Relaxed structures from a DFT study of the aqueous equilibrium [Zr(OH)2(H2O)6]²⁺ ⇌ [Zr(OH)3(H2O)3]⁺ + 2 H2O + H⁺

They can include metastable forms and fragments. Learned potentials proposed many of the starting structures.

A dissolved species (12 H, 7 O and 1 Zr atoms, charge +2, singlet), relaxed in B3LYP-D4 in a continuum of water:
20
pbc="F F F"
Zr -0.157 -0.576 -0.184
O -1.009 0.226 -2.124
O 1.507 0.051 1.438
O -1.638 -1.834 -0.522
O 1.286 1.054 -1.243
O -0.762 -1.154 1.918
O -1.026 1.409 0.55
O 1.232 -1.832 -0.733
H -1.94 0.074 -2.356
H -0.75 1.099 -2.464
H 1.465 0.97 1.752
H 2.416 -0.074 1.119
H -2.599 -1.733 -0.457
H 2.088 0.657 -1.621
H 1.599 1.754 -0.646
H -1.67 -1.442 2.109
H -0.405 -0.733 2.717
H -0.867 2.228 0.05
H -0.97 1.643 1.492
H 2.198 -1.788 -0.794

A dissolved species (14 H, 8 O and 1 Zr atoms, charge +2, singlet), relaxed in B3LYP-D4 in a continuum of water:
23
pbc="F F F"
Zr 0.11 -0.137 -0.367
O -1.7 -1.497 -0.95
O 0.392 2.234 -0.229
O -0.523 0.622 -2.107
O -0.442 -1.632 1.402
O 2.199 0.502 -1.182
O -1.632 0.723 0.864
O 1.429 0.348 1.483
O 1.073 -1.802 -0.901
H -2.493 -1.033 -1.265
H -0.735 -1.272 2.255
H 2.058 1.087 1.448
H 0.657 -2.674 -0.841
H 0.276 2.677 0.628
H 2.505 1.393 -0.945
H -2.408 0.166 1.044
H -0.864 0.053 -2.812
H -1.977 1.59 0.595
H 0.265 -2.266 1.61
H -1.993 -2.079 -0.228
H -0.147 2.727 -0.869
H 2.932 -0.107 -0.995
H 1.018 0.378 2.362

A dissolved species (10 H, 6 O and 1 Zr atoms, charge +2, singlet), relaxed in B3LYP-D4 in a continuum of water:
17
pbc="F F F"
Zr 0.137 -0.614 0.062
O 0.907 1.503 0.434
O -0.906 -2.124 -0.565
O -0.913 -0.259 1.979
O -1.503 0.667 -0.842
O 1.611 -1.468 0.981
O 1.281 -0.318 -1.814
H 1.105 2.097 -0.311
H 0.516 2.053 1.134
H -1.7 -2.332 -1.077
H -0.431 -0.201 2.822
H -1.687 0.327 2.043
H -1.583 1.632 -0.775
H -2.339 0.322 -1.194
H 2.398 -1.31 1.519
H 0.883 0.109 -2.592
H 2.225 -0.084 -1.804

A dissolved species (10 H, 6 O and 1 Zr atoms, charge +2, singlet), relaxed in B3LYP-D4 in a continuum of water:
17
pbc="F F F"
Zr 0.538 0.079 -0.334
O -0.673 1.569 -1.441
O 2.01 1.276 0.059
O 1.14 -1.63 0.937
O -0.41 0.869 1.564
O 1.133 -0.831 -1.939
O -1.472 -1.009 -0.296
H -1.214 2.228 -0.973
H -1.154 1.321 -2.25
H 2.302 1.973 0.662
H 1.177 -2.542 0.601
H 0.923 -1.673 1.885
H -1.26 0.604 1.951
H 0.012 1.499 2.171
H 0.892 -1.529 -2.563
H -2.3 -0.514 -0.412
H -1.644 -1.687 0.38

A dissolved species (12 H, 7 O and 1 Zr atoms, charge +2, singlet), relaxed in B3LYP-D4 in a continuum of water:
20
pbc="F F F"
Zr -0.162 -0.479 -0.194
O -1 0.367 -2.158
O 1.409 0.153 1.475
O -1.726 -1.617 -0.643
O 1.351 1.061 -1.236
O -0.84 -1.156 1.85
O -1.041 1.514 0.582
O 1.183 -1.843 -0.599
H -1.911 0.103 -2.374
H -0.908 1.304 -2.403
H 1.482 1.103 1.667
H 2.317 -0.166 1.339
H -2.04 -2.412 -0.186
H 1.557 0.897 -2.171
H 2.211 1.143 -0.791
H -1.771 -1.364 2.033
H -0.451 -0.775 2.655
H -0.752 2.344 0.168
H -1.058 1.676 1.54
H 2.152 -1.852 -0.554

A dissolved species (12 H, 7 O and 1 Zr atoms, charge +2, singlet), relaxed in B3LYP-D4 in a continuum of water:
20
pbc="F F F"
Zr -0.187 -0.546 -0.142
O -1.078 0.22 -2.075
O 1.516 0.055 1.48
O -1.77 -1.72 -0.362
O 1.275 0.981 -1.241
O -0.746 -1.17 1.964
O -1.009 1.46 0.617
O 1.149 -1.855 -0.721
H -2.036 0.201 -2.234
H -0.717 1.015 -2.502
H 1.547 1.004 1.688
H 2.414 -0.175 1.188
H -2.24 -1.971 -1.171
H 2.18 0.646 -1.353
H 1.365 1.844 -0.802
H -1.663 -1.41 2.176
H -0.346 -0.765 2.752
H -0.961 2.247 0.048
H -0.806 1.758 1.52
H 2.112 -1.82 -0.829

A dissolved species with 12 outer waters (38 H, 20 O and 1 Zr atoms, charge +2, singlet), relaxed in B3LYP-D4 in a continuum of water:
59
pbc="F F F"
Zr 0.656 -0.509 -0.752
O -1.122 -1.722 -1.566
O 0.879 1.768 -0.393
O 0.111 0.391 -2.507
O 0.181 -2.261 0.774
O 2.781 0.223 -1.464
O -1.089 0.157 0.556
O 1.997 -0.277 1.123
O 1.63 -2.139 -1.505
H -1.959 -1.192 -1.657
H -0.392 -2.09 1.537
H 2.707 0.415 1.067
H 1.166 -2.988 -1.49
H 1.034 2.214 0.474
H 3.147 0.943 -0.915
H -1.822 -0.503 0.739
H -0.346 -0.169 -3.151
H -1.558 0.962 0.202
H 1.011 -2.659 1.141
H -1.388 -2.537 -1.082
H 0.377 2.383 -0.977
H 3.475 -0.481 -1.485
H 1.464 -0.053 1.927
O -3.496 -0.37 -1.539
H -3.251 0.557 -1.33
H -3.637 -0.766 -0.653
O 3.724 1.764 0.79
H 3.151 2.382 1.292
H 4.583 1.761 1.238
O 0.235 0.646 2.952
H -0.438 0.498 2.249
H -0.112 0.246 3.763
O -2.53 2.107 -0.603
H -3.029 2.776 -0.113
H -1.947 2.591 -1.239
O -4.187 -1.64 3.504
H -5.15 -1.527 3.496
H -3.863 -0.924 4.073
O 1.501 2.897 2.015
H 1.036 2.235 2.574
H 1.145 3.764 2.259
O -0.637 2.939 -2.31
H -0.351 3.615 -2.966
H -0.386 2.041 -2.649
O -2.216 -3.892 -0.235
H -2.86 -4.43 -0.721
H -1.649 -4.526 0.232
O 2.665 -2.956 1.627
H 2.758 -1.983 1.567
H 2.78 -3.166 2.566
O -3.085 -1.537 0.986
H -3.485 -1.59 1.886
H -2.848 -2.45 0.716
O 0.162 4.861 -4.123
H -0.569 5.426 -4.421
H 0.812 5.48 -3.755
O 4.28 -2.071 -1.543
H 3.316 -2.317 -1.504
H 4.638 -2.313 -0.675

A dissolved species with 12 outer waters (38 H, 20 O and 1 Zr atoms, charge +2, singlet), relaxed in B3LYP-D4 in a continuum of water:
59
pbc="F F F"
Zr 0.649 -0.644 -0.367
O -1.131 -1.936 -1.124
O 0.994 1.655 -0.503
O 0.356 -0.146 -2.37
O -0.12 -1.95 1.451
O 2.863 -0.279 -0.865
O -1.164 0.356 0.494
O 1.71 -0.03 1.528
O 1.548 -2.459 -0.699
H -1.937 -1.415 -1.372
H -0.482 -1.487 2.223
H 2.412 0.672 1.486
H 0.959 -3.201 -0.9
H 0.842 2.192 0.315
H 3.178 0.56 -1.306
H -1.907 -0.228 0.788
H -0.134 -0.822 -2.86
H -1.594 1.074 -0.041
H 0.62 -2.517 1.787
H -1.465 -2.63 -0.509
H 0.555 2.123 -1.245
H 3.234 -1.022 -1.366
H 1.118 0.23 2.282
O -3.433 -0.499 -1.565
H -3.232 0.465 -1.527
H -4.036 -0.624 -2.313
O 0.068 0.915 3.453
H 0.403 0.91 4.363
H -0.842 0.519 3.495
O -2.382 -0.252 3.601
H -2.817 -0.498 2.757
H -3.044 0.255 4.093
O -2.51 2.043 -1.106
H -1.86 2.348 -1.786
H -2.986 2.827 -0.794
O -2.388 -3.745 0.56
H -2.987 -4.419 0.202
H -1.853 -4.201 1.228
O 3.744 1.848 -2.223
H 3.29 2.656 -1.94
H 3.251 1.543 -3.027
O 3.406 2.086 1.649
H 2.616 2.663 1.725
H 3.794 2.309 0.788
O 2.3 0.596 -4.144
H 1.592 0.301 -3.515
H 1.836 1.1 -4.829
O 2.162 -3.364 1.814
H 2.098 -4.331 1.847
H 2.158 -3.136 0.851
O -0.429 2.364 -2.76
H -0.17 2.793 -3.589
H -0.192 1.401 -2.836
O 0.771 3.024 1.83
H 0.283 3.853 1.942
H 0.401 2.387 2.487
O -3.364 -1.179 1.144
H -3.078 -2.115 1.055
H -3.673 -0.941 0.244

A dissolved species with 12 outer waters (38 H, 20 O and 1 Zr atoms, charge +2, singlet), relaxed in B3LYP-D4 in a continuum of water:
59
pbc="F F F"
Zr 1.231 -0.409 -0.695
O 0.12 -1.883 -2.059
O 1.243 1.989 -0.615
O 1.606 0.225 -2.615
O 0.081 -1.952 0.644
O 3.427 0.403 -0.448
O -0.927 0.316 -0.604
O 1.372 0.277 1.483
O 2.507 -1.979 -0.603
H -0.367 -1.459 -2.823
H -0.575 -1.671 1.34
H 2.09 0.921 1.703
H 2.164 -2.867 -0.777
H 0.616 2.357 0.026
H 3.603 1.008 0.317
H -1.674 -0.316 -0.44
H 1.637 -0.44 -3.318
H -1.217 0.875 -1.378
H 0.713 -2.529 1.099
H -0.536 -2.503 -1.662
H 1.062 2.441 -1.472
H 4.009 -0.365 -0.328
H 0.524 0.684 1.815
O -0.963 4 2.826
H -1.709 4.533 2.507
H -0.175 4.476 2.516
O -1.704 1.667 -2.782
H -2.455 2.279 -2.76
H -0.916 2.193 -3.061
O -3 -1.318 0.049
H -2.774 -1.329 1.012
H -3.899 -0.965 -0.024
O -1.294 -0.802 -4.055
H -2.077 -1.401 -4.029
H -1.59 0.057 -3.685
O -1.003 1.382 2.044
H -1.206 1.326 1.09
H -1.011 2.339 2.29
O 5.349 1.097 3.66
H 6.263 1.145 3.338
H 5.351 1.618 4.479
O -1.781 -1.21 2.431
H -1.86 -1.655 3.31
H -1.592 -0.26 2.584
O 3.534 1.878 1.804
H 3.492 2.845 1.765
H 4.207 1.648 2.495
O 0.776 2.624 -3.226
H 1.285 3.154 -3.857
H 1.178 1.706 -3.206
O -2.087 -3.405 -1.4
H -2.507 -2.75 -0.789
H -2.139 -4.264 -0.956
O -2.018 -2.58 4.789
H -1.287 -2.442 5.412
H -2.815 -2.358 5.297
O -3.229 -2.763 -3.829
H -4.15 -2.503 -3.675
H -2.902 -3.084 -2.955

A dissolved species with 12 outer waters (38 H, 20 O and 1 Zr atoms, charge +2, singlet), relaxed in B3LYP-D4 in a continuum of water:
59
pbc="F F F"
Zr 0.583 -0.419 -0.416
O -0.958 -1.946 -1.284
O 0.555 1.924 -0.375
O 0.229 0.141 -2.368
O 0.012 -1.898 1.281
O 2.698 0.328 -0.929
O -1.405 0.257 0.394
O 1.562 0.26 1.498
O 1.751 -2.091 -0.832
H -1.809 -1.535 -1.581
H -0.598 -1.671 2.022
H 2.168 1.05 1.489
H 1.247 -2.899 -1.007
H 0.156 2.352 0.421
H 2.888 1.285 -1.068
H -2.079 -0.435 0.606
H -0.118 -0.55 -2.95
H -1.885 0.926 -0.161
H 0.815 -2.317 1.666
H -1.228 -2.685 -0.693
H 0.164 2.368 -1.157
H 3.164 -0.179 -1.635
H 0.958 0.4 2.283
O 3.207 2.4 1.603
H 3.296 2.734 0.684
H 2.783 3.12 2.095
O 3.702 -1.597 -2.594
H 3.347 -1.572 -3.495
H 2.97 -1.972 -2.035
O -2.815 1.82 -1.301
H -3.441 2.503 -1.018
H -2.169 2.255 -1.909
O -3.388 -0.804 -1.881
H -3.898 -0.976 -2.686
H -3.297 0.175 -1.812
O -3.431 -1.567 0.823
H -3.023 -2.455 0.715
H -3.713 -1.333 -0.087
O -0.082 0.883 3.505
H -0.808 0.226 3.451
H -0.403 1.678 3.028
O -1.856 -1.242 3.196
H -2.633 -1.247 2.605
H -2.063 -1.858 3.915
O -2.045 -3.951 0.301
H -1.504 -4.327 1.014
H -2.493 -4.706 -0.112
O -0.671 2.558 -2.762
H -0.315 1.624 -2.834
H -0.415 3.036 -3.564
O 3.408 2.971 -1.123
H 2.782 3.587 -1.536
H 4.272 3.178 -1.515
O 2.501 -3.022 1.653
H 3.119 -2.434 2.114
H 2.471 -2.684 0.726
O -0.587 3.091 1.835
H -1.511 3.331 1.659
H -0.17 3.913 2.139

A dissolved species with 12 outer waters (36 H, 19 O and 1 Zr atoms, charge +2, singlet), relaxed in B3LYP-D4 in a continuum of water:
56
pbc="F F F"
Zr 0.306 -1.764 -0.461
O -0.077 -0.466 -2.285
O 1.54 -1.621 1.705
O -1.145 -2.749 -1.4
O 2.109 -0.333 -0.886
O -0.848 -2.696 1.246
O -0.584 0.082 0.551
O 1.651 -3.193 -0.749
H -1.031 -0.336 -2.586
H 0.347 0.406 -2.318
H 1.727 -0.708 1.997
H 2.416 -2.058 1.591
H -1.61 -2.565 -2.229
H 2.515 -0.477 -1.786
H 2.868 -0.282 -0.25
H -1.854 -2.613 1.235
H -0.535 -2.438 2.128
H -0.082 0.918 0.34
H -0.671 0.078 1.548
H 2.541 -3.211 -0.343
O -3.257 -0.071 -0.295
H -3.777 0.709 0.029
H -2.334 0.088 0.001
O 1.017 2.124 -0.115
H 1.542 1.447 -0.591
H 0.417 2.518 -0.787
O 3.951 -2.691 0.947
H 4.55 -3.19 1.523
H 4.302 -1.774 0.918
O -4.57 2.16 0.56
H -3.774 2.747 0.617
H -4.896 2.086 1.47
O 2.023 1.16 2.391
H 1.668 1.721 1.671
H 2.367 1.77 3.062
O 4.152 0.059 0.869
H 3.579 0.526 1.517
H 4.802 0.711 0.565
O -1.028 2.844 -1.829
H -1.005 3.456 -2.581
H -1.407 2.02 -2.178
O -0.584 0.242 3.203
H 0.31 0.643 3.184
H -1.167 0.937 3.546
O 3.176 -0.803 -3.293
H 2.471 -1.023 -3.923
H 3.629 -0.042 -3.691
O -2.602 -0.201 -2.914
H -2.87 0.591 -3.404
H -2.976 -0.097 -1.999
O -3.456 -2.404 1.092
H -3.888 -2.255 1.947
H -3.51 -1.537 0.613
O -2.248 3.6 0.563
H -2.357 4.563 0.568
H -1.834 3.394 -0.306

A dissolved species with 12 outer waters (36 H, 19 O and 1 Zr atoms, charge +2, singlet), relaxed in B3LYP-D4 in a continuum of water:
56
pbc="F F F"
Zr -0.338 -0.971 -0.308
O -1.474 -0.009 -1.961
O 1.317 -0.345 1.115
O -1.646 -2.408 -0.917
O 0.975 0.59 -1.313
O -0.946 -1.921 1.606
O -1.357 0.699 0.784
O 1.14 -2.271 -0.867
H -2.379 -0.361 -2.169
H -1.44 0.958 -2.192
H 1.358 0.578 1.472
H 1.755 -0.979 1.734
H -1.674 -3.268 -0.464
H 1.01 0.84 -2.279
H 1.875 0.655 -0.96
H -1.141 -2.896 1.565
H -0.553 -1.73 2.498
H -1.167 1.624 0.454
H -1.217 0.756 1.773
H 2.045 -1.927 -0.888
O -0.78 1.082 3.379
H 0.001 1.605 3.105
H -0.411 0.233 3.708
O -1.127 2.567 -2.656
H -1.778 3.024 -3.209
H -0.362 2.349 -3.241
O -1.216 -4.523 1.129
H -1.566 -5.152 1.778
H -0.236 -4.65 1.115
O -3.749 -1.415 -2.219
H -3.871 -1.822 -3.09
H -3.102 -1.998 -1.741
O 1.492 -4.233 0.943
H 2.091 -4.916 0.606
H 1.38 -3.572 0.202
O 1.039 1.435 -3.838
H 0.85 0.791 -4.537
H 1.87 1.905 -4.111
O 2.361 -2.301 2.687
H 2.157 -3.092 2.126
H 3.301 -2.354 2.913
O 1.249 2.27 1.842
H 2.046 2.812 1.934
H 0.708 2.687 1.132
O -0.637 3.141 0.002
H -1.221 3.872 0.317
H -0.754 3.085 -0.973
O -2.219 5.142 1.02
H -2.209 5.968 0.509
H -3.156 4.895 1.063
O 3.3 2.736 -4.587
H 3.265 3.689 -4.409
H 4.091 2.429 -4.114
O 0.16 -1.466 4.021
H -0.157 -2.021 4.749
H 1.046 -1.816 3.762

A dissolved species with 12 outer waters (36 H, 19 O and 1 Zr atoms, charge +2, singlet), relaxed in B3LYP-D4 in a continuum of water:
56
pbc="F F F"
Zr -0.417 -1.594 -0.123
O -1.417 -1.139 -2.052
O 1.574 -1.22 0.968
O -2.219 -2.463 0.048
O 1.336 -0.758 -1.779
O -0.816 -1.508 2.069
O -0.753 0.645 0.144
O 0.466 -3.337 -0.513
H -2.408 -0.997 -2.044
H -1.036 -0.517 -2.735
H 1.842 -0.292 1.197
H 2.341 -1.621 0.49
H -2.58 -2.868 0.85
H 0.984 -0.484 -2.651
H 1.824 0.042 -1.46
H -1.745 -1.27 2.357
H -0.2 -1.114 2.736
H -0.474 1.294 -0.561
H -0.537 1.066 1.023
H 1.416 -3.486 -0.642
O 3.295 0.057 4.008
H 3.827 -0.747 3.887
H 3.706 0.523 4.754
O -0.141 1.785 2.479
H -0.036 1.125 3.206
H -0.634 2.536 2.841
O 2.43 1.27 1.661
H 1.584 1.665 1.968
H 2.892 0.972 2.474
O -1.088 0.883 -6.278
H -1.904 1.407 -6.326
H -0.461 1.36 -6.845
O -3.554 0.73 0.415
H -2.582 0.799 0.276
H -3.87 1.642 0.507
O 2.615 1.537 -1.017
H 3.483 1.762 -1.385
H 2.719 1.507 -0.035
O 0.126 2.361 -1.718
H 1.088 2.264 -1.514
H -0.083 3.302 -1.613
O 0.559 -0.298 4.066
H 1.542 -0.23 4.127
H 0.246 -0.548 4.948
O -0.189 0.489 -3.72
H -0.508 0.679 -4.635
H -0.152 1.336 -3.225
O -3.305 -0.812 2.696
H -3.505 -0.207 1.942
H -3.363 -0.258 3.49
O -4.033 -0.634 -1.934
H -4.005 -0.083 -1.115
H -4.322 -0.034 -2.638
O 3.326 -2.418 -0.759
H 2.853 -1.894 -1.438
H 4.266 -2.21 -0.869

A dissolved species with 12 outer waters (36 H, 19 O and 1 Zr atoms, charge +2, singlet), relaxed in B3LYP-D4 in a continuum of water:
56
pbc="F F F"
Zr -0.598 -0.276 -0.349
O -1.928 0.669 -1.858
O 1.108 0.152 1.151
O -1.81 -1.772 -0.995
O 0.633 1.42 -1.312
O -1.263 -1.251 1.541
O -1.496 1.456 0.816
O 0.915 -1.405 -1.144
H -2.268 0.061 -2.558
H -1.831 1.571 -2.288
H 0.827 0.747 1.895
H 1.482 -0.662 1.589
H -1.838 -2.634 -0.543
H 0.627 1.465 -2.31
H 1.592 1.434 -1.047
H -1.421 -2.232 1.463
H -0.846 -1.109 2.431
H -1.367 2.343 0.394
H -1.135 1.548 1.738
H 1.812 -1.035 -1.117
O -0.047 -1.102 3.954
H 0.759 -1.55 3.61
H -0.423 -1.69 4.627
O -1.449 -3.844 0.967
H -0.486 -3.99 0.798
H -1.744 -4.55 1.561
O -1.662 2.968 -3.143
H -1.349 3.521 -2.399
H -0.85 2.655 -3.592
O 0.567 1.467 -3.989
H 0.495 0.478 -4.092
H 1.392 1.725 -4.427
O 2.003 -2.061 2.397
H 1.806 -2.759 1.721
H 2.95 -2.129 2.592
O -2.457 -1.423 -3.52
H -3.297 -1.765 -3.86
H -2.333 -1.804 -2.608
O -0.111 1.526 3.111
H 0.171 2.307 3.646
H -0.153 0.746 3.701
O 1.188 -3.657 0.349
H 1.109 -2.902 -0.294
H 1.737 -4.33 -0.081
O 0.656 3.769 4.468
H 1.537 3.71 4.872
H 0.068 4.008 5.203
O 0.329 -1.23 -3.942
H -0.639 -1.38 -3.972
H 0.561 -1.367 -2.996
O -0.742 3.683 -0.569
H -0.028 3.053 -0.818
H -0.307 4.418 -0.11
O 3.131 1.384 -0.311
H 2.684 0.864 0.39
H 3.739 0.763 -0.741
